Relaxed structures from a DFT study of interstitial H in amorphous In-Ga-Zn oxide (In:Ga:Zn = 2:3:1)

They can include metastable forms and reference structures, such as a clean host or a free molecule. Learned potentials proposed many of the starting structures, and made any amorphous part.

A periodic cell (Ga36HIn24O102Zn12, charge -1), relaxed in r2SCAN:
175
Lattice="12.9229 0 0 0 12.9229 0 0 0 12.9229" pbc="T T T"
Zn 12.589 3.458 0.018
O 7.441 8.447 0.092
O 3.605 2.369 0.2
Ga 2.865 4.092 0.249
Zn 6.224 4.509 0.448
O 1.141 4.599 0.494
O 1.764 7.747 0.563
O 8.627 2.695 0.651
Zn 1.225 11.333 0.692
Ga 9.521 4.285 0.777
O 8.094 5.55 0.804
Zn 10.413 11.564 0.868
O 6.301 1.154 1.023
Ga 12.185 8.805 0.995
O 5.704 10.986 1.111
O 11.692 2.152 1.198
O 4.551 8.401 1.155
Ga 2.898 9.071 1.182
O 10.485 9.6 1.15
O 3.795 12.664 1.203
O 1.168 0.242 1.349
Ga 7.037 12.313 1.274
Ga 2.741 1.186 1.441
Zn 4.749 6.603 1.527
O 3.648 5.084 1.624
O 8.836 12.77 1.613
In 1.092 6.181 1.84
In 6.394 9.13 1.81
Ga 7.32 2.403 1.895
O 12.135 7.178 1.85
O 0.189 10.142 1.915
Ga 12.534 0.777 2.056
O 6.129 3.787 2.167
O 11.378 12.316 2.538
O 2.537 2.599 2.612
O 9.881 4.405 2.627
O 8.131 9.985 2.617
O 2.906 10.232 2.633
Zn 7.851 6.078 2.715
O 6.294 7.204 2.755
Ga 9.655 9.046 2.751
Zn 11.388 3.07 2.856
O 12.78 4.534 2.882
In 4.492 11.585 2.95
In 4.186 3.771 3.217
O 6.548 12.395 3.208
In 11.16 6.06 3.312
O 9.384 7.257 3.311
O 2.122 7.151 3.403
In 9.558 0.269 3.506
Ga 12.316 10.734 3.531
O 0.151 1.766 3.575
O 7.961 1.954 3.572
Ga 1.096 3.398 3.71
O 5.691 9.887 3.911
Zn 2.247 9.123 4.013
O 10.846 9.704 4.012
O 4.158 0.412 4.19
Zn 7.407 10.833 4.229
O 10.525 1.966 4.397
In 6.144 1.096 4.472
O 2.502 4.365 4.493
O 4.71 5.859 4.49
In 9.006 3.504 4.642
O 7.586 5.237 4.573
In 5.457 7.942 4.613
O 5.478 3.084 4.727
Ga 2.895 6.24 4.8
O 0.58 9.673 4.824
O 12.462 6.334 4.871
O 12.388 12.03 4.907
O 8.879 11.912 4.993
O 10.204 5.169 5.263
Ga 5.962 4.731 5.37
O 3.526 8.321 5.363
In 12.372 1.272 5.488
O 0.161 3.493 5.603
In 8.716 6.755 5.619
O 8.655 8.827 5.664
O 2.719 11.042 5.905
Ga 0.918 11.416 5.909
In 0.358 7.75 6.029
In 3.39 0.478 6.109
Ga 11.921 4.962 6.13
In 10.454 9.828 6.086
O 1.3 0.46 6.232
H 5.025 12.165 6.233
O 7.003 0.689 6.296
O 2.085 6.133 6.446
O 6.536 7.56 6.383
O 8.239 3.35 6.616
O 3.497 2.584 6.784
In 1.907 3.924 6.751
Ga 3.201 9.488 6.819
Ga 8.457 12.293 6.791
O 5.582 4.986 7.114
O 11.854 8.738 7.128
O 7.152 10.867 7.054
Ga 7.517 9.034 7.288
O 11.028 3.815 7.428
O 10.083 11.406 7.388
O 11.715 1.12 7.471
O 12.646 6.026 7.465
O 1.655 8.624 7.504
Ga 7.422 1.957 7.554
O 0.091 11.161 7.565
Ga 5.495 11.641 7.635
O 8.806 6.103 7.653
Ga 9.31 4.34 7.779
Ga 5.702 6.613 7.991
O 4.519 10.089 7.981
O 3.341 0.016 8.149
O 8.761 0.789 8.064
Zn 1.597 0.835 8.227
O 4.051 7.454 8.211
Ga 2.359 6.699 8.278
O 9.112 9.031 8.261
Ga 11.898 12.417 8.324
O 0.952 2.666 8.367
In 4.488 3.558 8.414
Ga 0.108 9.52 8.467
Ga 12.028 2.735 8.569
O 2.657 4.788 8.64
O 6.387 2.736 8.805
O 6.68 8.013 8.906
O 5.867 12.706 9.085
Ga 9.771 10.6 9.172
Ga 12.453 6.053 9.269
In 8.901 7.292 9.442
O 9.072 3.836 9.533
O 11.498 9.804 9.6
O 0.46 12.877 9.552
Ga 9.631 0.895 9.688
O 5.436 5.373 9.657
O 1.102 6.979 9.699
In 4.821 8.928 9.703
O 10.681 12.294 9.716
Ga 4.162 0.474 9.778
O 3.615 2.276 9.901
O 12.436 4.316 9.877
O 1.371 9.809 9.898
O 8.136 11.164 9.903
O 10.983 6.887 9.997
O 11.078 2.023 10.071
In 1.783 3.449 10.236
In 7.13 4.101 10.253
Ga 1.434 11.535 10.532
Ga 7.06 12.622 10.618
Zn 10.638 3.993 10.709
O 3.128 12.177 10.779
O 8.257 1.145 10.859
O 8.013 6.005 10.872
O 3.663 7.674 10.943
Ga 11.152 8.536 10.891
O 9.331 8.757 11.03
Ga 4.392 5.988 11.085
O 5.608 10.206 11.104
O 5.357 0.355 11.438
In 12.345 0.64 11.407
In 1.644 8.3 11.399
O 3.113 4.732 11.468
In 7.695 9.969 11.611
O 0.669 2.344 11.659
O 6.146 3.321 11.9
O 0.342 11.77 11.969
O 12.488 8.538 12.113
Ga 7.449 6.766 12.409
In 4.355 11.438 12.366
O 7.61 11.916 12.392
O 10.711 0.012 12.497
Ga 5.282 1.82 12.502
O 10.872 4.425 12.532
O 5.622 6.152 12.542
O 2.6 10.185 12.65
Zn 9.086 0.963 12.708

A periodic cell (Ga36HIn24O102Zn12, charge -1), relaxed in HSE06:
175
Lattice="12.9229 0 0 0 12.9229 0 0 0 12.9229" pbc="T T T"
Zn 12.597 3.482 0.022
O 7.406 8.443 0.086
O 3.609 2.376 0.195
Ga 2.87 4.1 0.255
Zn 6.26 4.496 0.425
O 1.153 4.615 0.517
O 1.763 7.762 0.551
O 8.634 2.704 0.668
Zn 1.238 11.35 0.712
Ga 9.525 4.292 0.787
O 8.099 5.557 0.802
Zn 10.424 11.598 0.874
O 6.318 1.156 0.995
Ga 12.176 8.818 0.996
O 5.696 10.988 1.107
O 11.728 2.171 1.22
O 4.544 8.399 1.173
Ga 2.904 9.08 1.17
O 10.488 9.622 1.169
O 3.797 12.67 1.197
Ga 7.031 12.317 1.255
O 1.178 0.256 1.381
Ga 2.751 1.194 1.439
Zn 4.774 6.6 1.517
O 3.661 5.086 1.621
O 8.827 12.779 1.609
In 1.091 6.206 1.835
In 6.384 9.134 1.804
Ga 7.318 2.395 1.896
O 12.143 7.192 1.855
O 0.174 10.157 1.92
Ga 12.549 0.796 2.086
O 6.115 3.766 2.139
O 11.372 12.35 2.546
O 2.554 2.603 2.612
O 9.901 4.426 2.627
O 8.117 9.968 2.617
O 2.905 10.232 2.627
Zn 7.872 6.115 2.718
O 6.3 7.218 2.764
Ga 9.657 9.063 2.762
Zn 11.406 3.095 2.867
O 12.798 4.563 2.905
In 4.484 11.592 2.935
In 4.191 3.776 3.202
O 6.517 12.422 3.18
In 11.168 6.077 3.314
O 9.409 7.271 3.298
O 2.109 7.148 3.409
In 9.556 0.292 3.495
Ga 12.316 10.738 3.54
O 0.169 1.793 3.596
O 7.955 1.965 3.576
Ga 1.114 3.418 3.71
O 5.677 9.893 3.893
Zn 2.243 9.129 4.015
O 10.825 9.748 4.034
O 4.167 0.39 4.216
Zn 7.381 10.872 4.184
O 10.532 1.972 4.385
In 6.138 1.099 4.475
O 2.52 4.367 4.491
O 4.711 5.877 4.489
In 9.013 3.499 4.644
O 7.588 5.231 4.575
In 5.455 7.958 4.61
O 5.476 3.092 4.704
Ga 2.897 6.241 4.796
O 0.57 9.659 4.836
O 12.415 6.367 4.899
O 12.453 12.057 4.87
O 8.825 11.965 4.962
O 10.197 5.156 5.269
Ga 5.952 4.739 5.357
O 3.528 8.327 5.364
In 12.396 1.278 5.49
O 0.172 3.514 5.617
In 8.71 6.712 5.646
O 8.676 8.762 5.696
O 2.708 11.027 5.922
Ga 0.919 11.412 5.918
In 0.362 7.75 6.047
In 3.389 0.469 6.113
Ga 11.918 4.969 6.138
In 10.449 9.77 6.104
H 5.016 12.134 6.235
O 1.308 0.457 6.257
O 6.963 0.686 6.302
O 2.085 6.135 6.44
O 6.518 7.562 6.374
O 8.258 3.327 6.612
O 3.483 2.584 6.783
In 1.908 3.929 6.754
Ga 3.192 9.475 6.83
Ga 8.428 12.273 6.771
O 5.58 4.983 7.103
O 11.86 8.725 7.146
O 7.134 10.839 7.051
Ga 7.513 9.012 7.295
O 10.027 11.363 7.342
O 11.031 3.824 7.438
O 11.733 1.13 7.459
Ga 7.422 1.946 7.547
O 12.66 6.02 7.473
O 1.645 8.623 7.518
O 0.063 11.156 7.561
Ga 5.483 11.618 7.646
O 8.799 6.078 7.669
Ga 9.308 4.319 7.786
O 8.749 0.769 8.049
Ga 5.681 6.609 7.977
O 4.495 10.078 8.004
O 3.371 0.025 8.145
Zn 1.635 0.859 8.239
O 4.036 7.445 8.215
Ga 2.351 6.689 8.278
O 9.089 9.006 8.29
Ga 11.953 12.455 8.341
O 0.957 2.676 8.381
In 4.486 3.548 8.397
Ga 0.087 9.526 8.481
Ga 12.036 2.748 8.572
O 2.659 4.78 8.632
O 6.384 2.745 8.781
O 6.658 7.996 8.893
Ga 9.772 10.605 9.129
O 5.877 12.675 9.096
Ga 12.45 6.047 9.272
O 9.054 3.823 9.537
In 8.9 7.27 9.451
O 5.419 5.363 9.649
O 11.465 9.787 9.607
O 0.487 12.885 9.561
Ga 9.636 0.88 9.664
O 1.104 6.964 9.708
In 4.824 8.911 9.705
O 10.687 12.285 9.661
Ga 4.183 0.464 9.78
O 3.618 2.267 9.883
O 12.421 4.315 9.873
O 1.333 9.811 9.921
O 8.163 11.144 9.919
O 10.982 6.882 9.99
O 11.082 2.006 10.053
In 1.805 3.442 10.234
In 7.111 4.106 10.232
Ga 1.448 11.535 10.551
Ga 7.073 12.598 10.621
Zn 10.63 3.979 10.704
O 8.277 1.108 10.849
O 3.147 12.16 10.768
O 7.987 5.997 10.862
O 3.656 7.668 10.937
Ga 11.127 8.522 10.899
Ga 4.388 5.982 11.082
O 9.305 8.68 11.078
O 5.61 10.184 11.102
O 5.36 0.353 11.435
In 12.364 0.665 11.416
In 1.63 8.288 11.393
O 3.11 4.726 11.47
O 0.669 2.367 11.648
In 7.697 9.947 11.603
O 6.161 3.309 11.88
O 0.37 11.815 11.983
O 12.471 8.54 12.115
Ga 7.451 6.767 12.402
In 4.368 11.433 12.357
O 7.6 11.885 12.387
O 10.726 0.036 12.481
Ga 5.284 1.821 12.493
O 10.861 4.414 12.529
O 5.625 6.14 12.535
Zn 9.094 0.978 12.701
O 2.609 10.203 12.654

A periodic cell (Ga36HIn24O102Zn12, charge -1), relaxed in r2SCAN:
175
Lattice="12.9229 0 0 0 12.9229 0 0 0 12.9229" pbc="T T T"
Zn 12.55 3.551 0.082
O 3.539 2.366 0.168
Ga 2.842 4.106 0.248
O 7.394 8.398 0.174
O 1.143 4.692 0.472
O 8.676 2.772 0.607
Zn 5.739 4.68 0.582
O 1.681 7.823 0.57
Zn 1.355 11.347 0.671
Ga 9.457 4.422 0.79
Zn 10.451 11.589 0.83
O 8.017 5.618 0.904
O 6.358 1.152 0.973
Ga 12.201 8.839 0.985
Ga 2.973 9.025 1.133
O 10.491 9.641 1.083
O 5.69 10.971 1.105
O 3.769 12.685 1.134
O 11.697 2.174 1.218
O 1.164 0.26 1.324
O 4.542 8.184 1.299
Ga 7.079 12.32 1.254
Ga 2.721 1.214 1.422
O 3.819 5.033 1.541
O 8.902 12.818 1.521
Ga 7.335 2.468 1.797
O 0.199 10.22 1.838
In 1.072 6.225 1.864
O 12.158 7.239 1.885
In 6.339 9.107 1.881
Ga 12.558 0.812 2.064
O 6.072 3.719 2.159
Zn 4.507 6.699 2.451
O 11.402 12.359 2.533
O 2.537 2.609 2.624
O 9.927 4.442 2.611
O 8.113 10.069 2.578
O 2.897 10.233 2.56
Ga 9.627 9.092 2.672
Zn 7.776 6.22 2.763
Zn 11.376 3.12 2.856
O 12.81 4.538 2.857
In 4.49 11.629 2.863
O 6.573 12.539 3.118
O 9.4 7.32 3.173
O 6.346 7.452 3.203
In 4.193 3.732 3.286
In 11.115 6.116 3.308
O 2.338 7.109 3.325
In 9.573 0.363 3.424
Ga 12.355 10.799 3.443
O 8.004 2 3.486
O 0.221 1.721 3.608
Ga 1.086 3.406 3.727
O 10.89 9.762 3.884
O 5.629 10.125 3.895
Zn 2.381 9.141 4.016
Zn 7.376 11.024 4.115
O 4.216 0.396 4.171
O 4.664 5.726 4.247
In 6.182 1.214 4.42
O 10.556 2.005 4.39
O 7.621 5.154 4.462
In 8.985 3.519 4.623
O 2.465 4.35 4.568
O 5.485 3.127 4.827
O 12.481 6.317 4.832
O 0.65 9.628 4.806
Ga 2.986 6.251 4.852
O 8.866 12.049 4.919
O 12.425 11.974 4.92
In 5.774 8.37 5.1
O 10.2 5.175 5.245
Ga 5.954 4.894 5.421
O 3.638 8.286 5.374
In 12.4 1.254 5.495
O 0.108 3.48 5.59
In 8.655 6.628 5.736
O 8.924 8.69 5.659
In 10.639 9.894 5.933
O 2.77 10.998 5.928
Ga 0.939 11.326 5.942
In 3.304 0.419 5.962
In 0.368 7.731 6.002
Ga 11.878 4.947 6.101
O 6.874 0.74 6.303
O 1.282 0.345 6.393
O 2.058 6.202 6.425
O 6.531 6.578 6.374
O 8.155 3.384 6.637
In 1.839 4.015 6.732
Ga 8.442 12.415 6.712
Ga 7.557 9.299 6.832
O 3.158 2.383 6.889
Ga 3.237 9.416 6.855
O 7.059 11.132 6.92
O 4.899 4.818 6.98
O 11.831 8.681 7.108
O 9.839 11.225 7.282
O 11.693 1.111 7.44
O 10.984 3.79 7.416
O 12.656 5.966 7.44
O 1.639 8.634 7.504
Ga 7.346 1.973 7.576
O 0.012 11.081 7.553
O 8.969 6.037 7.742
Ga 9.276 4.247 7.845
Ga 5.533 11.63 7.835
O 4.129 12.842 7.784
O 8.763 0.843 8.033
Ga 5.482 6.331 7.979
O 4.572 10.035 8.009
O 3.987 7.445 8.183
Zn 1.94 1.185 8.27
Ga 2.284 6.72 8.29
O 0.853 2.792 8.369
In 4.35 3.408 8.409
O 8.54 8.997 8.405
Ga 12.171 12.527 8.366
Ga 11.965 2.719 8.537
Ga 0.027 9.456 8.483
O 2.551 4.813 8.665
H 6.992 8.363 8.83
O 6.294 2.691 8.858
Ga 9.728 10.574 9.055
Ga 12.375 6.051 9.228
O 6.437 7.654 9.233
O 6.115 12.64 9.258
O 0.734 0.054 9.459
In 8.881 7.164 9.487
O 11.336 9.674 9.544
O 10.791 12.261 9.547
Ga 9.701 0.835 9.645
O 9.016 3.701 9.578
O 5.338 5.212 9.592
O 3.356 1.969 9.654
O 0.993 7.017 9.67
Ga 4.377 0.396 9.75
In 4.678 8.876 9.763
O 12.361 4.354 9.925
O 1.277 9.801 9.894
O 10.941 6.851 10.005
O 11.132 1.984 10.07
O 8.311 11.162 10.055
In 1.568 3.633 10.244
In 7.075 4.037 10.363
Ga 1.569 11.54 10.427
O 3.35 11.927 10.476
Zn 10.57 3.97 10.751
Ga 7.231 12.607 10.754
O 8.414 1.114 10.922
O 8.066 5.863 10.948
O 3.508 7.585 10.893
Ga 11.056 8.483 10.925
Ga 4.344 5.936 11.038
O 9.24 8.546 11.115
O 5.634 10.092 11.1
In 12.485 0.696 11.416
O 3.088 4.646 11.421
In 1.553 8.291 11.398
O 5.337 0.386 11.476
In 7.697 9.867 11.646
O 0.667 2.442 11.718
O 0.572 11.872 11.898
O 6.025 3.382 12.009
O 12.431 8.564 12.091
O 5.612 6.171 12.349
In 4.439 11.421 12.314
Ga 7.399 6.72 12.423
O 7.577 11.808 12.429
O 10.844 0.017 12.455
Ga 5.254 1.831 12.569
O 10.84 4.478 12.552
O 2.706 10.163 12.606
Zn 9.319 1.107 12.758

A periodic cell (Ga36HIn24O102Zn12, charge -1), relaxed in HSE06:
175
Lattice="12.9229 0 0 0 12.9229 0 0 0 12.9229" pbc="T T T"
Zn 12.555 3.57 0.087
O 3.547 2.373 0.168
Ga 2.848 4.112 0.25
O 7.375 8.394 0.16
O 1.156 4.7 0.5
O 8.69 2.772 0.635
Zn 5.748 4.651 0.565
O 1.689 7.835 0.555
Zn 1.367 11.368 0.696
Ga 9.455 4.427 0.803
Zn 10.465 11.632 0.827
O 6.385 1.15 0.931
O 8.008 5.614 0.907
Ga 12.202 8.857 0.987
Ga 2.978 9.037 1.126
O 10.51 9.679 1.095
O 5.689 10.975 1.095
O 3.781 12.697 1.143
O 11.737 2.196 1.244
Ga 7.075 12.32 1.237
O 4.54 8.197 1.3
O 1.183 0.275 1.367
Ga 2.739 1.226 1.431
O 3.84 5.029 1.531
O 8.895 12.825 1.522
Ga 7.337 2.449 1.801
In 1.073 6.25 1.857
O 12.175 7.261 1.895
In 6.334 9.112 1.87
O 0.193 10.233 1.852
Ga 12.58 0.836 2.098
O 6.058 3.68 2.143
Zn 4.503 6.703 2.44
O 11.398 12.397 2.536
O 2.56 2.622 2.63
O 9.946 4.472 2.615
O 8.105 10.064 2.568
O 2.901 10.233 2.562
Ga 9.635 9.123 2.666
Zn 7.802 6.253 2.778
Zn 11.396 3.153 2.869
O 12.83 4.576 2.883
In 4.489 11.635 2.856
O 9.432 7.347 3.11
O 6.549 12.567 3.093
O 6.341 7.461 3.195
In 4.206 3.744 3.279
In 11.119 6.144 3.311
O 2.339 7.103 3.321
In 9.571 0.392 3.416
Ga 12.339 10.828 3.438
O 8 2.008 3.496
O 0.244 1.761 3.627
Ga 1.107 3.435 3.727
O 10.864 9.821 3.914
O 5.625 10.134 3.867
Zn 2.377 9.151 4.024
Zn 7.366 11.052 4.077
O 4.225 0.371 4.205
O 4.665 5.725 4.242
In 6.178 1.213 4.427
O 10.566 2.016 4.376
O 7.622 5.149 4.468
In 8.991 3.52 4.624
O 2.48 4.353 4.579
O 5.489 3.127 4.811
Ga 2.992 6.253 4.848
O 0.644 9.597 4.837
O 12.558 12.029 4.845
O 12.427 6.351 4.864
O 8.829 12.1 4.896
In 5.779 8.388 5.079
O 10.188 5.167 5.265
Ga 5.94 4.892 5.42
O 3.65 8.284 5.373
In 12.444 1.263 5.494
O 0.117 3.502 5.61
O 8.921 8.606 5.677
In 8.624 6.567 5.8
O 2.771 10.975 5.941
Ga 0.953 11.309 5.94
In 3.304 0.418 5.977
In 0.386 7.726 6.017
In 10.617 9.782 5.958
Ga 11.873 4.957 6.114
O 6.857 0.738 6.303
O 1.301 0.342 6.436
O 2.055 6.21 6.415
O 6.522 6.545 6.391
O 8.184 3.362 6.638
In 1.847 4.017 6.733
Ga 8.427 12.398 6.694
Ga 7.545 9.28 6.819
O 3.156 2.386 6.886
Ga 3.24 9.396 6.864
O 7.05 11.117 6.917
O 4.881 4.804 6.977
O 11.845 8.649 7.132
O 9.799 11.161 7.238
O 11.71 1.109 7.417
O 10.99 3.799 7.439
O 12.672 5.957 7.454
O 1.64 8.632 7.526
O 12.905 11.075 7.526
Ga 7.35 1.963 7.566
O 8.959 6.003 7.787
Ga 5.532 11.611 7.838
O 4.141 12.828 7.777
Ga 9.279 4.217 7.868
O 8.756 0.82 8.017
Ga 5.459 6.317 7.976
O 4.566 10.022 8.022
O 3.973 7.434 8.185
Zn 1.937 1.188 8.285
Ga 2.274 6.713 8.29
O 0.854 2.794 8.386
In 4.348 3.391 8.396
O 8.508 8.966 8.4
Ga 12.178 12.529 8.354
Ga 11.972 2.706 8.524
Ga 0.019 9.468 8.485
O 2.542 4.807 8.655
O 6.301 2.71 8.832
H 7 8.327 8.823
Ga 9.712 10.565 9.032
Ga 12.373 6.054 9.234
O 6.412 7.645 9.218
O 6.106 12.616 9.265
O 0.715 0.039 9.47
In 8.889 7.16 9.503
O 11.317 9.672 9.534
O 10.768 12.245 9.487
Ga 9.7 0.82 9.628
O 3.373 1.953 9.637
O 9.002 3.689 9.599
O 5.318 5.205 9.59
Ga 4.374 0.375 9.746
O 1 7 9.686
In 4.69 8.862 9.762
O 12.361 4.364 9.935
O 1.238 9.807 9.917
O 11.135 1.966 10.044
O 10.945 6.865 10.004
O 8.307 11.135 10.05
In 1.55 3.66 10.239
In 7.058 4.051 10.345
Ga 1.561 11.54 10.451
O 3.339 11.919 10.477
Ga 7.235 12.581 10.745
Zn 10.577 3.952 10.752
O 8.418 1.081 10.904
O 8.039 5.873 10.939
O 3.506 7.591 10.888
Ga 11.053 8.493 10.925
Ga 4.332 5.935 11.035
O 9.239 8.547 11.117
O 5.628 10.082 11.099
In 12.498 0.718 11.422
O 3.068 4.653 11.421
In 1.545 8.28 11.391
O 5.324 0.373 11.474
In 7.686 9.855 11.639
O 0.659 2.464 11.704
O 0.587 11.914 11.923
O 6.034 3.367 11.983
O 12.424 8.57 12.095
O 5.602 6.154 12.343
In 4.442 11.419 12.309
O 10.85 0.051 12.435
Ga 7.381 6.71 12.429
O 7.578 11.789 12.418
Ga 5.254 1.825 12.554
O 10.828 4.47 12.554
O 2.711 10.188 12.618
Zn 9.297 1.108 12.742

A periodic cell (Ga36HIn24O102Zn12, charge -1), relaxed in r2SCAN:
175
Lattice="12.9229 0 0 0 12.9229 0 0 0 12.9229" pbc="T T T"
O 3.552 2.314 0.136
Zn 12.589 3.505 0.111
O 7.423 8.41 0.057
Ga 2.888 4.052 0.217
O 1.199 4.635 0.495
O 8.683 2.706 0.597
Zn 5.867 4.65 0.611
O 1.63 7.861 0.561
Zn 1.21 11.35 0.668
Ga 9.496 4.345 0.75
O 8.083 5.576 0.837
Ga 12.199 8.809 0.938
Zn 10.499 11.575 0.913
O 6.359 1.124 1.101
O 4.469 8.321 1.102
O 10.499 9.613 1.089
O 5.7 10.971 1.074
O 1.134 0.292 1.233
O 11.709 2.144 1.23
Ga 2.862 9.11 1.18
O 3.808 12.695 1.211
Ga 7.118 12.241 1.289
Ga 2.719 1.187 1.424
O 3.953 4.895 1.491
O 8.909 12.778 1.601
In 6.326 9.067 1.743
Ga 7.384 2.449 1.846
In 1.06 6.215 1.825
O 12.141 7.198 1.842
O 0.138 10.198 1.847
Zn 4.354 6.699 2.036
Ga 12.554 0.769 2.099
O 6.252 3.816 2.266
O 8.095 10.013 2.461
O 2.627 2.565 2.641
O 9.906 4.406 2.585
O 2.881 10.308 2.595
O 11.399 12.344 2.635
Zn 7.809 6.054 2.749
Ga 9.641 9.098 2.677
O 12.825 4.517 2.834
O 6.242 7.196 2.803
Zn 11.386 3.087 2.874
In 4.53 11.601 2.918
O 2.57 6.915 3.11
O 9.395 7.291 3.162
O 6.592 12.303 3.156
In 4.292 3.694 3.279
In 11.136 6.055 3.258
In 9.615 0.307 3.503
O 8.031 1.959 3.517
O 0.274 1.756 3.564
Ga 12.439 10.586 3.621
Ga 1.16 3.418 3.675
O 5.59 9.85 3.809
O 10.756 9.837 4.019
Zn 2.464 9.448 4.215
Zn 7.396 10.757 4.162
O 4.347 0.35 4.28
O 10.623 1.963 4.407
In 6.422 0.939 4.533
O 2.555 4.356 4.483
O 7.673 5.214 4.646
O 4.816 5.777 4.556
O 0.588 9.292 4.553
In 8.997 3.422 4.683
In 5.584 7.955 4.666
O 5.552 2.976 4.82
Ga 3.01 6.243 4.784
O 12.454 6.255 4.828
O 12.88 12.009 4.8
O 8.392 12.623 5.088
O 10.266 4.972 5.208
O 3.582 8.201 5.326
Ga 6.057 4.655 5.424
O 8.209 9.53 5.416
In 12.537 1.248 5.454
O 0.186 3.455 5.585
In 9.028 6.771 5.578
O 2.788 10.725 5.846
In 0.369 7.715 5.933
In 3.725 1.047 6.083
Ga 11.906 4.87 6.074
In 10.254 9.366 6.079
Ga 1.25 11.653 6.061
O 1.602 0.593 6.346
O 2.104 6.2 6.384
O 6.015 0.729 6.599
O 8.093 3.063 6.649
O 6.389 7.797 6.582
O 3.521 2.943 6.849
In 1.799 4.106 6.793
Ga 8.527 12.163 6.849
Ga 3.322 9.245 6.928
O 11.905 8.667 7.12
Ga 7.395 9.285 7.088
O 5.843 5.091 7.191
O 6.965 11.112 7.166
O 10.03 11.181 7.211
O 11.792 1.095 7.391
O 12.749 5.825 7.428
O 10.961 3.769 7.468
O 1.629 8.57 7.499
H 7.511 5.46 7.56
O 0.212 11.183 7.551
Ga 7.095 1.762 7.696
O 8.452 5.702 7.781
Ga 5.367 11.862 7.799
Ga 9.201 3.945 7.859
O 3.763 0.003 7.957
O 8.594 0.704 8.038
O 4.556 10.156 8.016
Ga 5.611 6.729 8.068
O 3.949 7.585 8.148
O 8.923 8.952 8.115
O 0.95 2.754 8.346
Ga 2.241 6.795 8.293
Zn 1.958 1.049 8.354
Ga 0.11 9.503 8.414
Ga 12.144 12.496 8.359
Ga 12.042 2.698 8.529
In 4.449 3.736 8.548
O 2.588 4.931 8.689
O 6.273 2.765 8.961
Ga 9.804 10.567 9.051
Ga 12.355 6.026 9.196
O 6.548 7.882 9.228
O 6.01 12.835 9.237
In 8.682 7.277 9.427
O 0.666 0.066 9.514
O 11.452 9.735 9.523
O 10.73 12.27 9.503
Ga 9.645 0.846 9.624
O 9.023 3.581 9.637
O 3.361 2.155 9.678
O 5.338 5.369 9.672
O 0.941 7.031 9.687
O 10.834 6.845 9.797
In 4.799 9.013 9.79
Ga 4.3 0.541 9.874
O 12.4 4.319 9.893
O 1.361 9.828 9.856
O 8.246 11.134 9.917
O 11.139 1.939 10.017
In 1.64 3.6 10.246
In 7.102 4.065 10.418
Ga 1.524 11.548 10.475
O 3.252 12.113 10.638
Zn 10.625 3.899 10.734
Ga 7.157 12.584 10.717
Ga 11.085 8.436 10.786
O 8.365 1.082 10.893
O 8.077 5.888 10.911
O 3.548 7.698 10.871
O 9.278 8.659 10.963
Ga 4.344 6.049 11.112
O 5.658 10.298 11.111
O 3.108 4.709 11.433
In 1.556 8.335 11.379
O 5.363 0.396 11.534
In 12.448 0.694 11.461
In 7.734 9.922 11.608
O 0.668 2.427 11.7
O 0.417 11.792 11.885
O 12.398 8.483 12.035
O 6.077 3.361 12.067
O 5.623 6.19 12.433
Ga 7.422 6.706 12.411
In 4.371 11.466 12.385
O 7.668 11.857 12.415
O 10.886 4.431 12.526
O 10.81 12.904 12.478
O 2.612 10.228 12.626
Zn 9.231 0.991 12.746
Ga 5.309 1.81 12.655
